Relaxed structures from a DFT study of GaEt3 adsorbed on TiN(111), with a full layer of O in the places of the next N

They can include metastable forms and reference structures, such as a clean host or a free molecule. Learned potentials proposed many of the starting structures, and made any amorphous part.

A slab (C6GaH15N36O24Ti48), relaxed in r2SCAN+rVV10 with the first 48 atoms held:
130
Lattice="10.3475 0 0 -5.1737 8.9612 0 0 0 30" pbc="T T F"
O 1.725 0 5
O 6.898 0 5
O -0.862 1.494 5
O 4.311 1.494 5
O 1.725 2.987 5
O 6.898 2.987 5
O -0.862 4.481 5
O 4.311 4.481 5
O -3.449 5.974 5
O 1.725 5.974 5
O -0.862 7.468 5
O 4.311 7.468 5
Ti 3.449 0 5.95
Ti 8.623 0 5.95
Ti 0.862 1.494 5.95
Ti 6.036 1.494 5.95
Ti -1.725 2.987 5.95
Ti 3.449 2.987 5.95
Ti 0.862 4.481 5.95
Ti 6.036 4.481 5.95
Ti -1.725 5.974 5.95
Ti 3.449 5.974 5.95
Ti -4.311 7.468 5.95
Ti 0.862 7.468 5.95
N 0 0 7.17
N 5.174 0 7.17
N 2.587 1.494 7.17
N 7.761 1.494 7.17
N 0 2.987 7.17
N 5.174 2.987 7.17
N -2.587 4.481 7.17
N 2.587 4.481 7.17
N 0 5.974 7.17
N 5.174 5.974 7.17
N -2.587 7.468 7.17
N 2.587 7.468 7.17
Ti 1.725 0 8.389
Ti 6.898 0 8.389
Ti -0.862 1.494 8.389
Ti 4.311 1.494 8.389
Ti 1.725 2.987 8.389
Ti 6.898 2.987 8.389
Ti -0.862 4.481 8.389
Ti 4.311 4.481 8.389
Ti -3.449 5.974 8.389
Ti 1.725 5.974 8.389
Ti -0.862 7.468 8.389
Ti 4.311 7.468 8.389
N 3.451 0.001 9.609
N 8.625 0.001 9.609
N 0.862 1.494 9.609
N 6.038 1.495 9.61
N -1.724 2.989 9.609
N 3.449 2.988 9.61
N 0.862 4.481 9.61
N 6.037 4.483 9.61
N -1.724 5.977 9.609
N 3.45 5.975 9.609
N -4.311 7.47 9.609
N 0.864 7.469 9.61
Ti 0.001 0.003 10.825
Ti 5.177 0.002 10.818
Ti 2.586 1.495 10.819
Ti 7.764 1.494 10.82
Ti 0.001 2.987 10.821
Ti 5.176 2.99 10.815
Ti -2.586 4.485 10.818
Ti 2.587 4.483 10.818
Ti 0.001 5.977 10.82
Ti 5.175 5.979 10.82
Ti -2.587 7.471 10.821
Ti 2.591 7.47 10.822
N 1.725 0.002 12.06
N 6.897 0.002 12.059
N -0.86 1.496 12.06
N 4.314 1.497 12.057
N 1.727 2.991 12.058
N 6.897 2.99 12.057
N -0.861 4.484 12.059
N 4.313 4.481 12.057
N -3.446 5.974 12.059
N 1.725 5.976 12.059
N -0.861 7.469 12.059
N 4.312 7.471 12.06
Ti 3.452 0.008 13.298
Ti 8.631 0.01 13.293
Ti 0.867 1.502 13.293
Ti 6.044 1.502 13.31
Ti -1.713 2.997 13.297
Ti 3.453 2.999 13.309
Ti 0.869 4.491 13.306
Ti 6.045 4.494 13.309
Ti -1.72 5.986 13.307
Ti 3.454 5.99 13.298
Ti -4.307 7.48 13.292
Ti 0.869 7.48 13.304
O 5.174 0.003 14.228
O 2.594 1.497 14.216
O 7.756 1.499 14.217
O 0.001 2.99 14.23
O 5.174 2.988 14.227
O -2.587 4.48 14.228
O 2.589 4.481 14.229
O 0 5.975 14.229
O 5.173 5.968 14.217
O -2.585 7.469 14.23
O 2.586 7.468 14.231
O 0.001 0.001 14.267
H 7.282 0.03 16.424
H 2.448 0.198 16.402
H 8.964 2.016 16.398
H 1.568 2.646 16.427
H 6.687 6.285 16.424
H 4.127 6.75 16.398
Ga 0.005 0 17.088
C 1.873 0.634 17.225
C 8.871 1.302 17.222
C 4.792 7.027 17.222
C 7.472 0.691 17.274
H 6.686 1.453 17.272
C 2.041 2.151 17.279
H 3.094 2.452 17.282
H 5.754 5.059 17.275
C 6.021 6.122 17.274
H 2.282 0.17 18.132
H 9.068 1.89 18.128
H 4.185 6.904 18.128
H 7.336 0.087 18.174
H 1.582 2.569 18.177
H 6.613 6.307 18.174

A slab (C6GaH15N36O24Ti48), relaxed in r2SCAN+rVV10 with the first 48 atoms held:
130
Lattice="10.3475 0 0 -5.1737 8.9612 0 0 0 30" pbc="T T F"
O 1.725 0 5
O 6.898 0 5
O -0.862 1.494 5
O 4.311 1.494 5
O 1.725 2.987 5
O 6.898 2.987 5
O -0.862 4.481 5
O 4.311 4.481 5
O -3.449 5.974 5
O 1.725 5.974 5
O -0.862 7.468 5
O 4.311 7.468 5
Ti 3.449 0 5.95
Ti 8.623 0 5.95
Ti 0.862 1.494 5.95
Ti 6.036 1.494 5.95
Ti -1.725 2.987 5.95
Ti 3.449 2.987 5.95
Ti 0.862 4.481 5.95
Ti 6.036 4.481 5.95
Ti -1.725 5.974 5.95
Ti 3.449 5.974 5.95
Ti -4.311 7.468 5.95
Ti 0.862 7.468 5.95
N 0 0 7.17
N 5.174 0 7.17
N 2.587 1.494 7.17
N 7.761 1.494 7.17
N 0 2.987 7.17
N 5.174 2.987 7.17
N -2.587 4.481 7.17
N 2.587 4.481 7.17
N 0 5.974 7.17
N 5.174 5.974 7.17
N -2.587 7.468 7.17
N 2.587 7.468 7.17
Ti 1.725 0 8.389
Ti 6.898 0 8.389
Ti -0.862 1.494 8.389
Ti 4.311 1.494 8.389
Ti 1.725 2.987 8.389
Ti 6.898 2.987 8.389
Ti -0.862 4.481 8.389
Ti 4.311 4.481 8.389
Ti -3.449 5.974 8.389
Ti 1.725 5.974 8.389
Ti -0.862 7.468 8.389
Ti 4.311 7.468 8.389
N 3.45 0 9.609
N 8.625 0.002 9.609
N 0.863 1.496 9.609
N 6.037 1.494 9.61
N -1.725 2.989 9.609
N 3.45 2.988 9.61
N 0.863 4.483 9.61
N 6.036 4.481 9.609
N -1.725 5.976 9.609
N 3.451 5.976 9.609
N -4.31 7.469 9.609
N 0.864 7.469 9.609
Ti 0.004 0.002 10.822
Ti 5.174 0.001 10.821
Ti 2.588 1.493 10.819
Ti 7.763 1.496 10.819
Ti 0 2.99 10.818
Ti 5.176 2.988 10.818
Ti -2.586 4.485 10.822
Ti 2.588 4.483 10.815
Ti -0.001 5.978 10.82
Ti 5.178 5.978 10.82
Ti -2.585 7.47 10.825
Ti 2.59 7.471 10.818
N 1.726 0.002 12.06
N 6.9 0.003 12.058
N -0.862 1.496 12.059
N 4.314 1.498 12.058
N 1.726 2.991 12.056
N 6.9 2.988 12.059
N -0.859 4.48 12.058
N 4.311 4.482 12.057
N -3.447 5.977 12.06
N 1.728 5.975 12.057
N -0.861 7.471 12.059
N 4.31 7.47 12.059
Ti 3.455 0.009 13.293
Ti 8.631 0.01 13.305
Ti 0.868 1.5 13.298
Ti 6.043 1.505 13.305
Ti -1.717 2.999 13.304
Ti 3.458 2.997 13.309
Ti 0.866 4.492 13.308
Ti 6.048 4.493 13.297
Ti -1.72 5.986 13.292
Ti 3.457 5.989 13.308
Ti -4.303 7.477 13.293
Ti 0.865 7.483 13.298
O 0.001 0.003 14.231
O 5.176 0.001 14.23
O 2.587 1.502 14.216
O 7.762 1.494 14.228
O 0.003 2.988 14.228
O 5.173 2.989 14.228
O -2.586 4.48 14.23
O 2.587 4.481 14.227
O 0.007 5.973 14.215
O 5.169 5.97 14.217
O 2.587 7.467 14.228
O -2.585 7.468 14.268
H 1.569 0.702 16.399
H 4.131 1.155 16.408
H -1.01 4.793 16.405
H 6.381 5.436 16.389
H -0.114 7.239 16.399
H 4.714 7.435 16.425
Ga -2.56 7.444 17.074
C 2.238 0.419 17.217
C 6.297 6.151 17.214
C -0.696 6.799 17.215
C 3.472 1.317 17.264
H 3.21 2.381 17.272
H 0.517 4.975 17.262
C -0.535 5.281 17.26
H 4.112 6.016 17.276
C 4.904 6.773 17.273
H 1.639 0.54 18.128
H 6.495 5.563 18.119
H -0.292 7.255 18.128
H 4.07 1.125 18.158
H -0.997 4.859 18.156
H 4.777 7.377 18.175

A slab (C6GaH15N36O24Ti48), relaxed in r2SCAN+rVV10 with the first 48 atoms held:
130
Lattice="10.3475 0 0 -5.1737 8.9612 0 0 0 30" pbc="T T F"
O 1.725 0 5
O 6.898 0 5
O -0.862 1.494 5
O 4.311 1.494 5
O 1.725 2.987 5
O 6.898 2.987 5
O -0.862 4.481 5
O 4.311 4.481 5
O -3.449 5.974 5
O 1.725 5.974 5
O -0.862 7.468 5
O 4.311 7.468 5
Ti 3.449 0 5.95
Ti 8.623 0 5.95
Ti 0.862 1.494 5.95
Ti 6.036 1.494 5.95
Ti -1.725 2.987 5.95
Ti 3.449 2.987 5.95
Ti 0.862 4.481 5.95
Ti 6.036 4.481 5.95
Ti -1.725 5.974 5.95
Ti 3.449 5.974 5.95
Ti -4.311 7.468 5.95
Ti 0.862 7.468 5.95
N 0 0 7.17
N 5.174 0 7.17
N 2.587 1.494 7.17
N 7.761 1.494 7.17
N 0 2.987 7.17
N 5.174 2.987 7.17
N -2.587 4.481 7.17
N 2.587 4.481 7.17
N 0 5.974 7.17
N 5.174 5.974 7.17
N -2.587 7.468 7.17
N 2.587 7.468 7.17
Ti 1.725 0 8.389
Ti 6.898 0 8.389
Ti -0.862 1.494 8.389
Ti 4.311 1.494 8.389
Ti 1.725 2.987 8.389
Ti 6.898 2.987 8.389
Ti -0.862 4.481 8.389
Ti 4.311 4.481 8.389
Ti -3.449 5.974 8.389
Ti 1.725 5.974 8.389
Ti -0.862 7.468 8.389
Ti 4.311 7.468 8.389
N 3.45 0 9.609
N 8.625 0.002 9.609
N 0.863 1.496 9.609
N 6.036 1.494 9.61
N -1.725 2.99 9.61
N 3.45 2.987 9.61
N 0.862 4.483 9.609
N 6.036 4.481 9.609
N -1.725 5.976 9.609
N 3.451 5.976 9.609
N -4.31 7.47 9.609
N 0.864 7.469 9.609
Ti 0.004 0.003 10.822
Ti 5.173 0 10.822
Ti 2.588 1.493 10.82
Ti 7.762 1.496 10.818
Ti 0 2.991 10.817
Ti 5.175 2.988 10.818
Ti -2.588 4.485 10.822
Ti 2.588 4.484 10.813
Ti -0.001 5.978 10.82
Ti 5.178 5.977 10.82
Ti -2.585 7.471 10.827
Ti 2.59 7.471 10.817
N 1.726 0.003 12.061
N 6.9 0.003 12.059
N -0.862 1.496 12.059
N 4.314 1.498 12.058
N 1.726 2.991 12.056
N 6.899 2.989 12.059
N -0.86 4.48 12.058
N 4.311 4.482 12.056
N -3.448 5.976 12.061
N 1.727 5.975 12.056
N -0.861 7.471 12.061
N 4.31 7.471 12.058
Ti 3.454 0.009 13.293
Ti 8.631 0.01 13.307
Ti 0.87 1.499 13.3
Ti 6.042 1.505 13.305
Ti -1.717 3 13.306
Ti 3.459 2.998 13.307
Ti 0.866 4.491 13.308
Ti 6.047 4.496 13.301
Ti -1.72 5.988 13.289
Ti 3.456 5.989 13.306
Ti -4.302 7.478 13.29
Ti 0.863 7.482 13.301
O -0.001 0.005 14.229
O 5.178 0.002 14.23
O 2.587 1.504 14.216
O 7.761 1.494 14.228
O 0.002 2.99 14.227
O 5.172 2.989 14.228
O 2.587 4.482 14.225
O 7.76 4.478 14.23
O 0.008 5.972 14.216
O 5.167 5.971 14.216
O 2.588 7.468 14.227
O -2.586 7.47 14.27
H 3.661 0.725 16.392
H -1.211 5.421 16.388
H 5.292 7.286 16.387
H 1.091 1.189 16.454
H 6.18 4.83 16.459
H 0.475 7.417 16.457
Ga -2.594 7.466 17.055
C 2.997 0.432 17.211
C -1.133 6.141 17.209
C 5.876 6.861 17.208
C 1.776 1.346 17.291
H 2.049 2.407 17.289
H 4.643 5.051 17.289
C 5.698 5.347 17.293
H 1.051 5.975 17.287
C 0.269 6.742 17.291
H 3.61 0.531 18.116
H -1.354 5.558 18.113
H 5.481 7.345 18.111
H 1.201 1.16 18.201
H 6.144 4.946 18.206
H 0.395 7.329 18.204

A slab (C6GaH15N36O24Ti48), relaxed in r2SCAN+rVV10 with the first 48 atoms held:
130
Lattice="10.3475 0 0 -5.1737 8.9612 0 0 0 30" pbc="T T F"
O 1.725 0 5
O 6.898 0 5
O -0.862 1.494 5
O 4.311 1.494 5
O 1.725 2.987 5
O 6.898 2.987 5
O -0.862 4.481 5
O 4.311 4.481 5
O -3.449 5.974 5
O 1.725 5.974 5
O -0.862 7.468 5
O 4.311 7.468 5
Ti 3.449 0 5.95
Ti 8.623 0 5.95
Ti 0.862 1.494 5.95
Ti 6.036 1.494 5.95
Ti -1.725 2.987 5.95
Ti 3.449 2.987 5.95
Ti 0.862 4.481 5.95
Ti 6.036 4.481 5.95
Ti -1.725 5.974 5.95
Ti 3.449 5.974 5.95
Ti -4.311 7.468 5.95
Ti 0.862 7.468 5.95
N 0 0 7.17
N 5.174 0 7.17
N 2.587 1.494 7.17
N 7.761 1.494 7.17
N 0 2.987 7.17
N 5.174 2.987 7.17
N -2.587 4.481 7.17
N 2.587 4.481 7.17
N 0 5.974 7.17
N 5.174 5.974 7.17
N -2.587 7.468 7.17
N 2.587 7.468 7.17
Ti 1.725 0 8.389
Ti 6.898 0 8.389
Ti -0.862 1.494 8.389
Ti 4.311 1.494 8.389
Ti 1.725 2.987 8.389
Ti 6.898 2.987 8.389
Ti -0.862 4.481 8.389
Ti 4.311 4.481 8.389
Ti -3.449 5.974 8.389
Ti 1.725 5.974 8.389
Ti -0.862 7.468 8.389
Ti 4.311 7.468 8.389
N 3.449 0.001 9.609
N 8.625 0.002 9.609
N 0.862 1.496 9.609
N 6.036 1.494 9.61
N -1.724 2.99 9.609
N 3.449 2.988 9.61
N 0.863 4.484 9.61
N 6.036 4.481 9.609
N -1.724 5.977 9.609
N 3.452 5.975 9.61
N -4.31 7.469 9.609
N 0.864 7.469 9.609
Ti 0.004 0.002 10.82
Ti 5.173 0.001 10.819
Ti 2.587 1.494 10.821
Ti 7.763 1.496 10.813
Ti 0.001 2.992 10.818
Ti 5.173 2.989 10.817
Ti -2.586 4.486 10.821
Ti 2.588 4.484 10.818
Ti 0 5.979 10.822
Ti 5.178 5.977 10.823
Ti -2.586 7.47 10.827
Ti 2.59 7.47 10.817
N 1.726 0.004 12.06
N 6.901 0.003 12.056
N -0.863 1.497 12.056
N 4.314 1.499 12.057
N 1.726 2.99 12.059
N 6.899 2.988 12.056
N -0.859 4.481 12.058
N 4.312 4.483 12.059
N -3.448 5.977 12.061
N 1.727 5.976 12.059
N -0.861 7.47 12.06
N 4.31 7.47 12.058
Ti 3.455 0.008 13.29
Ti 8.631 0.009 13.306
Ti 0.874 1.502 13.301
Ti 6.041 1.508 13.306
Ti -1.715 3.001 13.306
Ti 3.457 2.999 13.306
Ti 0.866 4.493 13.307
Ti 6.044 4.499 13.301
Ti -1.721 5.988 13.291
Ti 3.457 5.988 13.306
Ti -4.301 7.479 13.291
Ti 0.864 7.478 13.301
O 5.182 0.006 14.215
O 10.342 0.007 14.216
O 2.587 1.499 14.229
O 7.761 1.494 14.225
O 0 2.989 14.227
O 5.175 2.986 14.228
O 2.587 4.482 14.228
O 7.761 4.473 14.217
O 0.005 5.976 14.23
O 5.171 5.974 14.23
O 2.588 7.471 14.227
O -2.585 7.471 14.27
H 4.02 0.568 16.399
H 1.067 1.196 16.428
H 6.236 4.856 16.445
H -1.533 5.264 16.4
H 0.495 7.501 16.44
H 5.313 7.715 16.412
Ga -2.571 7.505 17.061
C -2.195 5.569 17.216
C -4.435 8.146 17.22
C -1.084 8.801 17.213
C 0.586 0.704 17.277
H -0.464 1.017 17.28
H 7.16 3.616 17.288
C 6.911 4.683 17.287
C 0.307 8.173 17.28
H 1.104 8.925 17.277
H 3.885 0.418 18.123
H -1.59 5.455 18.124
H 5.519 7.687 18.136
H 1.05 1.115 18.176
H 6.332 4.882 18.192
H 0.429 7.576 18.188

A slab (C6GaH15N36O24Ti48), relaxed in rev-vdW-DF2 with the first 48 atoms held:
130
Lattice="10.362 0 0 -5.181 8.9737 0 0 0 30.042" pbc="T T F"
O 1.727 0 5.007
O 6.908 0 5.007
O -0.863 1.496 5.007
O 4.317 1.496 5.007
O 1.727 2.991 5.007
O 6.908 2.991 5.007
O -0.863 4.487 5.007
O 4.317 4.487 5.007
O -3.454 5.982 5.007
O 1.727 5.982 5.007
O -0.863 7.479 5.007
O 4.317 7.479 5.007
Ti 3.454 0 5.958
Ti 8.635 0 5.958
Ti 0.863 1.496 5.958
Ti 6.045 1.496 5.958
Ti -1.727 2.991 5.958
Ti 3.454 2.991 5.958
Ti 0.863 4.487 5.958
Ti 6.045 4.487 5.958
Ti -1.727 5.982 5.958
Ti 3.454 5.982 5.958
Ti -4.317 7.479 5.958
Ti 0.863 7.479 5.958
N 0 0 7.18
N 5.181 0 7.18
N 2.591 1.496 7.18
N 7.772 1.496 7.18
N 0 2.991 7.18
N 5.181 2.991 7.18
N -2.591 4.487 7.18
N 2.591 4.487 7.18
N 0 5.982 7.18
N 5.181 5.982 7.18
N -2.591 7.479 7.18
N 2.591 7.479 7.18
Ti 1.727 0 8.401
Ti 6.908 0 8.401
Ti -0.863 1.496 8.401
Ti 4.317 1.496 8.401
Ti 1.727 2.991 8.401
Ti 6.908 2.991 8.401
Ti -0.863 4.487 8.401
Ti 4.317 4.487 8.401
Ti -3.454 5.982 8.401
Ti 1.727 5.982 8.401
Ti -0.863 7.479 8.401
Ti 4.317 7.479 8.401
N 3.456 0.001 9.622
N 8.636 0.001 9.622
N 0.864 1.497 9.622
N 6.046 1.497 9.622
N -1.727 2.993 9.622
N 3.454 2.992 9.623
N 0.863 4.488 9.623
N 6.045 4.489 9.622
N -1.726 5.985 9.622
N 3.454 5.983 9.622
N -4.317 7.48 9.622
N 0.865 7.479 9.623
Ti 0.001 0.003 10.839
Ti 5.184 0.002 10.834
Ti 2.59 1.497 10.835
Ti 7.775 1.497 10.835
Ti 0.001 2.992 10.837
Ti 5.183 2.994 10.832
Ti -2.589 4.491 10.834
Ti 2.59 4.489 10.834
Ti 0.001 5.985 10.837
Ti 5.182 5.987 10.835
Ti -2.59 7.482 10.837
Ti 2.594 7.481 10.837
N 1.728 0.002 12.073
N 6.906 0.002 12.073
N -0.862 1.498 12.073
N 4.32 1.499 12.071
N 1.729 2.996 12.073
N 6.907 2.994 12.072
N -0.862 4.49 12.074
N 4.319 4.487 12.071
N -3.451 5.982 12.073
N 1.727 5.984 12.074
N -0.862 7.479 12.074
N 4.318 7.481 12.073
Ti 3.457 0.007 13.312
Ti 8.643 0.009 13.306
Ti 0.868 1.503 13.306
Ti 6.053 1.504 13.325
Ti -1.717 3.001 13.311
Ti 3.457 3.001 13.323
Ti 0.869 4.496 13.323
Ti 6.052 4.5 13.323
Ti -1.723 5.994 13.323
Ti 3.458 5.996 13.312
Ti -4.314 7.489 13.305
Ti 0.871 7.489 13.321
O 2.595 1.498 14.246
O 7.77 1.5 14.247
O 5.18 5.979 14.247
O 0.001 0.001 14.295
O 5.181 0.003 14.257
O 0.001 2.991 14.259
O 5.181 2.992 14.257
O -2.591 4.487 14.257
O 2.592 4.487 14.257
O 0 5.983 14.258
O -2.59 7.48 14.26
O 2.591 7.479 14.26
H 7.255 0.056 16.512
H 2.45 0.206 16.457
H 8.963 2.018 16.454
H 1.607 2.667 16.514
H 6.686 6.252 16.512
H 4.134 6.754 16.459
Ga 0.002 0.001 17.163
C 1.893 0.639 17.304
C 8.866 1.319 17.301
C 4.789 7.019 17.304
C 7.466 0.709 17.372
H 6.678 1.483 17.387
C 2.066 2.157 17.375
H 3.13 2.451 17.392
H 5.738 5.041 17.391
C 6.017 6.11 17.374
H 2.298 0.15 18.208
H 9.086 1.915 18.205
H 4.165 6.914 18.21
H 7.338 0.097 18.279
H 1.598 2.573 18.281
H 6.613 6.306 18.279

A slab (C6GaH15N36O24Ti48), relaxed in vdW-DF2 with the first 48 atoms held:
130
Lattice="10.6041 0 0 -5.3021 9.1834 0 0 0 30.744" pbc="T T F"
O 1.768 0 5.124
O 7.069 0 5.124
O -0.883 1.531 5.124
O 4.418 1.531 5.124
O 1.768 3.061 5.124
O 7.069 3.061 5.124
O -0.883 4.592 5.124
O 4.418 4.592 5.124
O -3.535 6.122 5.124
O 1.768 6.122 5.124
O -0.883 7.653 5.124
O 4.418 7.653 5.124
Ti 3.534 0 6.098
Ti 8.837 0 6.098
Ti 0.883 1.531 6.098
Ti 6.186 1.531 6.098
Ti -1.768 3.061 6.098
Ti 3.534 3.061 6.098
Ti 0.883 4.592 6.098
Ti 6.186 4.592 6.098
Ti -1.768 6.122 6.098
Ti 3.534 6.122 6.098
Ti -4.418 7.653 6.098
Ti 0.883 7.653 6.098
N 0 0 7.348
N 5.302 0 7.348
N 2.651 1.531 7.348
N 7.953 1.531 7.348
N 0 3.061 7.348
N 5.302 3.061 7.348
N -2.651 4.592 7.348
N 2.651 4.592 7.348
N 0 6.122 7.348
N 5.302 6.122 7.348
N -2.651 7.653 7.348
N 2.651 7.653 7.348
Ti 1.768 0 8.597
Ti 7.069 0 8.597
Ti -0.883 1.531 8.597
Ti 4.418 1.531 8.597
Ti 1.768 3.061 8.597
Ti 7.069 3.061 8.597
Ti -0.883 4.592 8.597
Ti 4.418 4.592 8.597
Ti -3.535 6.122 8.597
Ti 1.768 6.122 8.597
Ti -0.883 7.653 8.597
Ti 4.418 7.653 8.597
N 3.536 0.001 9.847
N 8.838 0.001 9.846
N 0.883 1.531 9.846
N 6.187 1.531 9.847
N -1.768 3.063 9.847
N 3.535 3.062 9.847
N 0.883 4.592 9.847
N 6.186 4.593 9.847
N -1.767 6.124 9.848
N 3.534 6.122 9.847
N -4.418 7.654 9.846
N 0.885 7.653 9.847
Ti 0.001 0.001 11.09
Ti 5.304 0 11.085
Ti 2.65 1.53 11.085
Ti 7.955 1.531 11.086
Ti -0.001 3.06 11.087
Ti 5.302 3.062 11.082
Ti -2.651 4.595 11.085
Ti 2.65 4.591 11.085
Ti 0 6.123 11.087
Ti 5.301 6.125 11.087
Ti -2.652 7.655 11.088
Ti 2.654 7.653 11.088
N 4.42 1.534 12.349
N 1.77 3.067 12.349
N 7.068 3.064 12.349
N 4.419 4.592 12.349
N 1.769 0.002 12.35
N 7.067 0.002 12.35
N -0.882 1.534 12.35
N -0.882 4.594 12.352
N -3.532 6.122 12.351
N 1.768 6.124 12.352
N -0.882 7.654 12.352
N 4.419 7.655 12.351
Ti 3.538 0.012 13.634
Ti 8.85 0.013 13.618
Ti 0.89 1.54 13.62
Ti 6.199 1.544 13.645
Ti -1.752 3.075 13.635
Ti 3.541 3.076 13.646
Ti 0.892 4.606 13.643
Ti 6.196 4.612 13.644
Ti -1.762 6.141 13.644
Ti 3.541 6.144 13.634
Ti -4.415 7.671 13.618
Ti 0.894 7.671 13.642
O 0.001 0.003 14.595
O 5.302 0.005 14.563
O 2.658 1.536 14.553
O 7.951 1.538 14.554
O 0.002 3.064 14.566
O 5.303 3.063 14.563
O -2.651 4.592 14.564
O 2.653 4.592 14.564
O 0 6.124 14.564
O 5.301 6.118 14.555
O -2.65 7.656 14.566
O 2.651 7.654 14.567
H 7.459 0.078 16.899
H 2.444 0.224 16.87
H 9.168 2.031 16.871
H 1.612 2.682 16.902
H 6.792 6.449 16.903
H 4.246 6.951 16.867
Ga 10.588 0.008 17.62
C 1.912 0.663 17.719
C 9.054 1.349 17.72
H 6.862 1.502 17.749
H 3.145 2.481 17.749
H 5.855 5.218 17.748
C 4.89 7.192 17.718
C 7.642 0.73 17.757
C 2.086 2.195 17.759
C 6.133 6.279 17.759
H 2.339 0.2 18.617
H 9.24 1.95 18.618
H 4.274 7.053 18.614
H 7.495 0.127 18.657
H 1.641 2.624 18.661
H 6.725 6.453 18.661
